Relaxed structures: amorphous B65Al18Zr17 oxide

A learned potential made each cell by melting and quenching, and DFT then relaxed it at 0 K.

A cell of the glass, with its volume free (Al7B25O62Zr7), relaxed in r2SCAN+rVV10:
101
Lattice="10.6333 0 0 0 10.6333 0 0 0 10.6333" pbc="T T T"
O 6.171 9.822 0.002
O 7.916 5.211 0.136
O 2.272 9.815 0.135
B 4.275 4.41 0.345
O 5.632 4.176 0.433
O 10.125 6.107 0.377
B 9.478 9.288 0.645
B 0.871 5.762 0.66
Al 2.879 8.19 0.676
O 10.458 10.056 1.244
O 5.266 1.512 1.346
O 3.404 4.093 1.259
O 1.577 7.024 1.303
O 1.597 1.743 1.629
O 0.861 4.714 1.617
O 4.398 8.213 1.629
O 8.472 8.978 1.588
Zr 6.479 8.36 1.661
Al 1.606 10.613 1.737
Zr 7.082 4.134 1.821
O 8.099 2.48 1.944
B 4.321 1.371 2.288
B 1.156 7.877 2.327
O 2.136 8.906 2.427
O 3.547 0.227 2.463
Zr 1.939 3.426 2.517
O 6.773 6.49 2.511
B 8.855 1.714 2.757
O 10.593 7.962 2.848
Al 4.026 9.27 3.047
Al 9.746 9.568 2.961
O 8.464 0.473 3.226
O 10.059 2.204 3.206
O 3.982 2.393 3.19
O 5.948 9.592 3.189
O 5.791 3.96 3.318
O 8.379 5.058 3.311
O 0.501 0.053 3.515
B 4.5 3.655 3.555
B 7.448 6.102 3.644
B 0.426 1.391 3.737
O 3.542 4.455 4.125
O 10.565 5.05 4.189
B 9.299 4.589 4.27
O 1.759 6.477 4.337
O 1.381 2.097 4.431
O 8.823 8.92 4.394
B 0.436 6.303 4.51
O 3.912 8.503 4.626
Zr 7.231 10.419 4.783
O 7.346 6.498 4.884
O 8.863 3.712 5.2
O 10.281 7.151 5.252
B 9.246 8.004 5.328
B 4.934 8.245 5.449
O 6.097 1.218 5.527
O 3.769 0.816 5.633
Zr 3.212 6.002 5.654
O 6.117 8.906 5.747
Al 2.13 1.372 5.88
B 4.877 1.387 6.078
O 4.972 7.007 6.085
O 1.103 0.089 6.425
O 8.533 0.208 6.388
B 9.524 3.548 6.408
Al 6.875 7.279 6.385
O 8.551 8.04 6.525
O 10.221 4.634 6.88
O 2.389 2.69 6.982
O 3.798 4.6 6.967
O 2.037 6.922 7.008
O 9.49 2.38 7.051
B 3.559 3.292 7.078
O 4.786 2.376 7.182
B 9.177 1.076 7.264
B 1.356 9.905 7.448
B 0.888 7.376 7.528
O 0.527 8.75 7.571
O 6.994 6.401 7.85
B 10.125 5.326 8.048
O 10.548 6.626 8.122
B 5.857 2.599 8.249
Zr 8.991 9.267 8.166
O 6.294 3.847 8.3
O 9.549 0.508 8.449
O 2.313 10.116 8.371
O 6.991 9.111 8.493
O 6.196 1.603 9.056
O 9.444 4.795 9.095
Zr 6.321 5.524 9.365
B 2.799 10.425 9.61
O 3.827 0.617 9.729
B 6.49 8.824 9.701
O 4.065 5.187 9.803
O 3.201 7.361 9.813
B 2.897 6.05 9.853
O 9.414 8.831 10.027
O 1.708 5.484 10.12
B 9.238 5.402 10.32
O 6.368 7.558 10.279
Al 5.407 0.788 10.377

A cell of the glass, with its volume free (Al7B25O60Zr6), relaxed in r2SCAN+rVV10:
98
Lattice="10.4443 0 0 0 10.4443 0 0 0 10.4443" pbc="T T T"
O 1.104 1.667 0.058
B 1.324 8.753 0.152
Zr 9.799 6.219 0.277
O 5.856 5.157 0.442
B 4.99 4.104 0.462
B 7.137 5.535 0.509
O 0.527 4.709 0.591
O 9.068 9.311 0.575
B 7.71 9.606 0.718
O 3.876 4.227 1.236
O 8.159 4.932 1.201
O 3.48 8.052 1.318
O 0.874 9.314 1.285
B 3.899 9.343 1.31
B 1.052 1.879 1.407
B 9.982 9.34 1.628
O 7.51 2.239 1.8
O 1.85 3.054 1.769
B 3.273 3.192 1.935
B 0.949 4.362 1.872
O 7.11 9.809 1.872
O 10.002 7.018 2.01
O 0.325 1.269 2.313
Al 8.486 3.63 2.325
O 3.992 10.158 2.337
O 1.793 5.276 2.604
O 10.235 3.874 2.705
O 3.904 2.437 2.785
O 9.632 9.446 2.942
B 6.84 2.274 3
Zr 3.67 6.936 3.07
O 5.642 7.057 3.154
O 6.04 1.263 3.483
Al 7.242 10.347 3.523
Al 4.013 0.896 3.615
O 7.376 3.347 3.783
B 6.677 7.669 3.777
B 2.275 4.807 3.864
O 7.925 7.205 3.861
Zr 9.913 7.435 3.978
O 1.681 7.524 4.128
B 0.114 3.859 4.234
O 3.489 5.276 4.195
Zr 0.043 0.601 4.252
O 2.158 0.866 4.355
O 6.456 8.98 4.366
O 1.499 3.949 4.546
O 8.394 0.758 4.567
O 9.883 5.155 4.595
O 3.774 8.33 4.593
O 10.006 2.662 4.794
B 2.457 8.261 4.985
O 10.243 9.091 5.183
O 4.366 0.248 5.281
Al 5.221 9.166 5.656
Zr 8.109 2.566 5.769
B 9.216 5.388 5.802
O 2.046 8.926 6.108
O 9.495 6.697 6.162
Zr 2.633 0.682 6.344
O 6.267 1.999 6.396
O 8.431 4.487 6.375
B 0.546 9.28 6.375
O 0.63 0.296 6.53
O 5.199 7.628 6.472
O 2.89 2.466 7.116
O 6.062 10.108 7.145
B 6.136 1.035 7.278
B 9.361 7.331 7.48
O 0.129 8.427 7.481
O 8.685 1.979 7.613
B 5.089 7.175 7.697
O 2.514 6.612 7.818
O 8.145 7.875 7.769
B 2.327 3.277 8.038
O 4.731 5.884 8.044
B 3.392 5.609 8.096
O 3.687 10.24 8.188
Al 1.081 7.266 8.419
O 1.064 2.975 8.507
O 2.963 4.382 8.51
O 9.944 6.42 8.534
O 5.913 1.29 8.702
B 8.544 2.557 8.811
O 5.46 8.016 8.785
Al 5.449 9.896 8.934
Al 7.191 7.902 9.147
O 7.332 3.132 9.249
B 6.149 2.512 9.378
B 3.171 9.912 9.394
B 0.44 2.437 9.564
O 1.92 9.49 9.588
O 9.532 2.62 9.753
O 6.999 9.501 9.945
O 5.138 2.958 10.165
O 1.032 7.485 10.193
O 7.622 6.659 10.297
O 4.169 9.905 10.388

A cell of the glass, with its volume free (Al7B25O62Zr7), relaxed in r2SCAN+rVV10:
101
Lattice="10.502 0 0 0 10.502 0 0 0 10.502" pbc="T T T"
O 6.162 0.581 0.019
O 8.509 1.927 0.05
O 9.733 5.877 0.189
Zr 3.999 1.974 0.302
Al 5.653 4.587 0.292
O 5.497 8.058 0.28
O 1.169 7.93 0.361
B 6.826 8.035 0.534
O 0.339 2.505 0.611
Zr 9.136 3.815 0.68
Zr 9.483 7.915 0.778
O 5.719 2.877 0.994
Al 1.9 9.415 1.047
Al 7.083 1.638 1.182
O 2.56 3.027 1.323
B 1.268 3.305 1.29
O 9.959 10.067 1.435
Al 4.254 7.168 1.535
O 7.506 8.763 1.463
O 5.394 5.728 1.652
O 3.437 8.81 1.695
O 3.823 0.599 1.76
O 0.593 4.42 1.796
B 4.321 9.877 2.027
O 8.04 3.149 2.223
O 7.327 0.503 2.488
O 10.061 7.333 2.547
O 3.008 6.306 2.616
O 5.466 9.491 2.553
B 6.864 9.702 2.575
B 10.441 10.416 2.641
O 1.299 10.015 2.775
B 5.853 5.696 3.107
Zr 0.863 6.005 3.187
O 7.041 4.972 3.349
B 7.727 3.845 3.414
O 6.019 7.126 3.38
B 3.498 5.349 3.508
O 9.794 0.593 3.634
O 4.75 5.105 3.855
O 7.375 9.035 3.852
B 1.953 10.34 4.029
O 2.469 4.654 4.146
O 0.208 2.788 4.327
O 10.09 5.027 4.285
B 6.825 7.763 4.293
B 9.739 3.719 4.446
O 8.394 3.404 4.539
O 2.94 9.538 4.481
O 1.475 0.885 4.675
B 0.174 1.44 4.654
Al 8.536 10.137 4.773
O 1.051 7.227 4.993
O 9.821 8.957 5.033
B 10.294 7.778 5.384
B 2.882 4.228 5.468
O 7.141 7.299 5.501
O 3.145 2.966 5.762
O 7.473 0.348 5.905
O 9.945 1.122 5.884
B 3.179 9.439 5.855
O 9.746 6.928 6.334
O 3.856 8.341 6.287
O 5.336 1.243 6.432
O 2.904 5.254 6.358
B 6.539 0.697 6.79
O 2.738 10.366 6.757
O 0.345 4.258 6.912
Zr 1.199 6.108 6.855
Al 8.069 7.145 6.946
B 10.02 1.158 7.195
Zr 3.561 1.62 7.167
B 3.72 7.921 7.592
O 8.272 8.727 7.63
O 9.863 0.051 8.004
B 10.396 3.603 7.959
O 2.442 7.505 7.994
O 10.286 2.212 8.079
O 6.801 0.538 8.181
O 7.871 6.009 8.246
O 4.769 7.92 8.435
B 9.023 9.446 8.391
O 2.662 2.767 8.744
O 0.267 6.585 8.732
O 4.564 1.049 8.962
O 9.928 4.266 9.093
B 5.897 0.677 9.2
B 2.98 4.024 9.247
O 2.13 5.078 9.182
B 10.076 5.636 9.397
O 5.731 6.012 9.503
B 7.209 5.965 9.463
Al 1.999 6.832 9.636
B 4.894 7.192 9.652
O 9.27 9.357 9.743
O 4.185 3.999 9.937
Zr 10.233 0.769 10.096
O 7.417 4.715 10.303
O 7.662 7.187 10.346
O 1.615 0.194 10.398
O 3.633 6.877 10.353

A cell of the glass, with its volume free (Al7B25O60Zr6), relaxed in r2SCAN+rVV10:
98
Lattice="10.5555 0 0 0 10.5555 0 0 0 10.5555" pbc="T T T"
O 8.665 1.344 0.01
Zr 8.32 9.651 0.201
O 1.849 2.037 0.397
O 4.281 0.76 0.649
B 10.326 7.204 0.622
B 5.673 0.825 0.696
O 5.93 6.003 1.141
Al 3.644 9.548 1.062
Zr 7.936 2.924 1.196
O 6.332 1.771 1.381
O 8.612 5.054 1.413
B 1.809 2.713 1.55
O 7.372 8.398 1.664
O 9.452 10.004 1.789
O 2.748 3.652 1.873
O 10.127 6.772 1.922
O 2.175 10.007 1.883
B 4.927 5.57 1.971
O 4.994 8.972 1.975
B 9.757 5.428 2.116
O 0.782 2.301 2.409
O 4.961 4.261 2.41
O 3.933 6.403 2.369
B 6.207 8.719 2.387
Zr 0.626 0.153 2.701
O 9.053 2.664 2.727
B 3.821 3.544 2.735
O 10.519 4.591 2.812
B 10.336 3.207 3.19
O 1.99 7.201 3.328
Zr 8.775 8.593 3.447
B 3.205 6.575 3.543
O 0.294 8.816 3.604
O 6.568 8.867 3.719
O 3.761 2.709 3.793
O 5.106 0.116 4.122
B 1.463 8.175 4.105
O 8.498 6.851 4.266
B 5.487 9.439 4.516
O 0.07 3.042 4.569
O 8.78 10.182 4.617
O 1.01 0.788 4.677
O 3.653 6.234 4.755
B 7.661 6.042 4.987
Zr 4.839 1.773 5.143
O 6.368 6.177 5.136
O 6.447 2.773 5.215
O 2.008 8.698 5.2
B 0.7 2.067 5.254
O 4.975 8.662 5.452
B 8.201 0.422 5.575
O 8.304 4.931 5.615
Al 4.915 6.944 5.703
O 8.707 1.569 6.027
Al 1.684 10.205 5.956
O 6.948 0.022 6.102
O 3.246 0.392 6.299
Al 7.796 3.072 6.321
B 9.442 4.955 6.429
O 1.146 2.231 6.519
O 10.398 5.894 6.571
O 9.389 3.78 7.127
B 6.646 9.661 7.074
O 4.175 2.247 7.195
O 7.507 8.552 7.218
O 0.513 10.093 7.228
B 3.389 1.08 7.458
O 4.31 4.543 7.52
O 4.99 6.807 7.477
B 0.781 5.8 7.631
Al 0.351 3.136 7.762
O 6.864 3.302 7.833
O 5.628 9.933 7.906
B 5.046 5.588 7.999
B 4.269 3.315 8.111
O 1.231 7.025 8.091
O 1.151 4.629 8.165
B 7.517 7.675 8.268
O 8.132 6.512 8.444
B 0.275 9.823 8.48
O 2.887 0.817 8.657
B 6.818 4.105 8.868
O 5.972 5.243 9.015
O 10.359 2.185 9.083
O 9.658 10.414 9.152
B 1.092 7.645 9.276
O 4.216 3.07 9.429
O 0.928 9.006 9.353
Al 5.359 9.157 9.409
B 9.599 1.238 9.543
O 6.86 8.128 9.509
O 7.619 4.076 10
Al 3.287 1.747 10.066
O 3.855 8.803 10.09
Zr 7.46 6.197 10.496
O 0.911 6.977 10.492
O 6.33 10.379 10.534
O 9.213 7.757 10.553

A cell of the glass, with its volume free (Al7B25O62Zr7), relaxed in r2SCAN+rVV10:
101
Lattice="10.7917 0 0 0 10.7917 0 0 0 10.7917" pbc="T T T"
O 6.274 3.15 0.15
O 4.044 4.071 0.116
B 3.93 0.117 0.228
B 5.368 4.164 0.17
O 8.512 4.725 0.33
O 5.823 5.475 0.272
O 2.097 6.227 0.402
B 9.521 5.647 0.511
O 9.537 9.191 0.607
O 1.571 3.317 0.772
Zr 4.137 6.675 0.82
B 10.44 10.217 0.932
O 10.003 2.743 0.991
O 8.018 7.38 1.103
B 0.49 2.979 1.48
B 8.852 8.432 1.475
O 4.569 10.696 1.465
O 10.324 5.539 1.57
O 3.919 8.421 1.695
B 4.797 9.418 1.914
O 10.394 10.783 2.184
Zr 1.388 5.388 2.507
O 6.071 9.201 2.535
O 3.474 5.3 2.564
O 5.415 6.501 2.601
O 0.474 3.317 2.812
Zr 9.152 3.874 2.77
O 1.483 7.303 2.835
O 8.881 8.607 2.854
O 7.821 2.505 3.04
B 4.703 5.455 3.191
Zr 7.272 7.162 3.176
O 8.145 5.481 3.35
B 6.253 10.221 3.51
O 7.444 0.127 3.564
Zr 9.821 10.168 3.95
B 1.464 7.972 4.018
B 7.533 1.549 4.053
O 5.269 4.727 4.128
O 0.588 9.004 4.182
O 0.341 5.36 4.269
O 5.211 10.391 4.316
O 8.887 1.36 4.837
O 6.401 1.962 4.885
O 9.669 3.618 4.896
O 2.347 7.536 4.994
O 7.308 7.951 4.99
O 4.025 2.532 5.251
Al 5.521 3.496 5.271
B 10.697 4.63 5.316
O 2.866 0.608 5.45
Al 4.849 0.853 5.427
B 2.771 2.009 5.523
B 9.375 2.43 5.561
O 1.673 2.646 5.886
B 7.634 8.75 6.008
O 8.905 9.391 5.975
O 0.013 10.634 5.981
B 2.629 7.854 6.301
O 0.235 4.701 6.597
Al 1.753 10.589 6.56
O 5.973 4.207 6.766
B 9.784 10.167 6.753
O 9.586 2.346 6.886
O 3.464 6.927 6.943
O 2.218 8.972 6.921
O 6.775 9.028 6.995
O 4.961 0.723 7.13
O 7.292 0.924 7.491
Zr 0.833 3.068 7.713
B 6.232 5.068 7.748
B 6.003 1.087 7.885
O 1.47 0.779 7.976
B 4.03 6.545 8.089
O 9.66 10.511 8.088
Al 8.765 1.432 8.185
O 5.325 6.085 8.184
B 6.99 8.952 8.336
O 7.354 5.067 8.54
O 7.82 8.018 8.84
O 2.31 3.387 8.878
O 1.049 6.26 8.988
O 5.711 1.802 9.078
O 6.196 9.749 9.126
Al 0.303 0.363 9.162
O 10.285 1.936 9.211
O 10.387 4.386 9.196
B 10.654 5.7 9.373
O 3.39 6.626 9.354
O 7.984 2.322 9.601
B 2.101 6.354 9.832
B 6.619 2.406 9.857
B 5.256 9.153 9.923
Zr 7.287 6.499 9.975
O 4.097 9.841 10.132
Al 9.39 3.252 10.207
O 9.774 6.456 10.167
Al 2.857 2.866 10.446
O 5.53 7.881 10.414
O 3.268 1.226 10.738
O 0.488 10.596 10.749

A cell of the glass, with its volume free (Al7B25O60Zr6), relaxed in r2SCAN+rVV10:
98
Lattice="10.4533 0 0 0 10.4533 0 0 0 10.4533" pbc="T T T"
O 3.505 2.436 0.02
O 9.359 3.874 0.021
B 7.563 9.573 0.004
O 5.303 7.71 0.091
Zr 4.546 0.671 0.206
Al 9.707 5.81 0.63
Zr 8.155 2.208 0.677
O 8.369 0.07 0.82
B 6.334 7.465 0.872
O 7.436 8.381 0.91
O 6.085 2.041 0.999
O 0.914 5.254 0.998
O 2.125 8.01 1.048
O 10.288 7.537 1.442
O 7.013 4.013 1.499
O 1.238 2.957 1.587
B 5.836 3.265 1.612
O 6.374 6.303 1.614
B 1.439 4.301 1.741
B 7.358 5.372 1.751
B 1.195 7.422 1.795
O 8.634 5.609 1.995
O 4.343 10.264 1.958
O 1.336 0.627 2.089
Zr 9.146 9.132 2.113
O 4.775 3.627 2.282
B 1.708 1.903 2.388
O 8.872 2.08 2.511
O 2.282 4.683 2.861
B 3.964 9.375 2.939
B 1.53 10.043 3.012
O 1.494 6.935 3.057
O 2.51 2.111 3.436
Al 3.548 3.471 3.431
O 4.75 8.379 3.414
O 0.322 9.486 3.405
O 2.681 9.551 3.489
B 1.953 5.846 3.634
B 8.808 1.819 3.814
O 8.285 9.405 3.787
O 7.601 1.706 4.465
O 9.967 1.595 4.553
O 5.03 5.541 4.687
Al 4.896 7.32 4.782
O 2.166 5.67 4.949
O 9.756 7.25 4.921
O 4.217 3.338 5.032
Zr 9.644 9.267 5.292
B 0.099 2.478 5.431
O 10.143 3.796 5.458
B 4.875 4.497 5.498
B 7.342 1.004 5.596
O 3.469 7.462 5.827
B 2.418 6.656 5.904
O 6.22 7.73 5.872
B 9.294 6.827 6.111
O 0.833 10.103 6.138
B 1.643 0.72 6.226
O 6.139 1.216 6.235
O 1.115 2.047 6.216
O 8.147 0.121 6.3
O 3.007 0.708 6.362
B 9.254 4.267 6.39
O 8.945 5.574 6.542
Zr 4.336 2.05 6.813
O 5.209 4.242 6.817
O 1.515 6.661 6.955
O 9.09 7.914 6.996
B 5.834 7.802 7.136
O 8.679 3.274 7.17
O 5.544 9.016 7.798
O 5.501 6.78 8.036
Zr 6.828 0.236 8.108
B 1.728 7.319 8.117
O 3.004 3.071 8.232
B 7.835 3.257 8.268
Al 5.646 5.055 8.33
O 5.094 1.319 8.527
B 1.743 2.6 8.615
O 7.137 4.294 8.714
O 1.53 1.265 8.788
O 2.899 7.449 8.8
Al 9.338 7.908 8.753
O 0.716 8.005 8.775
O 7.761 1.996 8.914
O 0.851 3.549 9.044
Al 4.504 8.18 9.104
O 8.239 9.291 9.162
B 3.753 3.358 9.521
O 4.528 4.427 9.515
B 0.617 0.796 9.728
O 9.058 6.521 9.67
O 3.513 9.641 9.699
B 10.321 3.134 9.891
Al 1.936 8.808 9.97
O 10.143 1.761 10.148
O 6.341 10.224 10.093
O 0.657 10.034 10.218
